Relaxed structures: bilayer InSe

The layers stand free in vacuum.

One layer alone (2 In and 2 Se atoms), relaxed in r2SCAN+rVV10:
4
Lattice="4.0123 0 0 -2.0062 3.4748 0 0 0 29.16" pbc="T T F"
Se 0 0 16.134
In 2.006 1.158 17.408
In 2.006 1.158 20.192
Se 0 0 21.465
